Relaxed structures: bilayer Ta4Co2PdSe12

The layers stand free in vacuum.

One layer alone (2 Co, 1 Pd, 12 Se and 4 Ta atoms), relaxed in r2SCAN+rVV10:
19
Lattice="3.4084 0 0 -1.7042 18.1166 0 0 0 25.92" pbc="T T F"
Se 1.704 13.812 13.617
Se 0 10.943 13.805
Se 0 16.772 14.198
Se 1.704 8.131 15.005
Co 0 12.965 15.033
Se 1.704 2.148 15.067
Ta 1.704 15.379 15.567
Ta 1.704 10.741 15.67
Se 0 5.098 15.772
Pd 1.704 0.006 16.249
Se 1.704 13.031 16.725
Ta 0 7.388 16.828
Ta 0 2.75 16.93
Se 0 15.981 17.43
Co 1.704 5.163 17.465
Se 0 9.997 17.493
Se 1.704 1.356 18.299
Se 1.704 7.185 18.692
Se 0 4.316 18.88
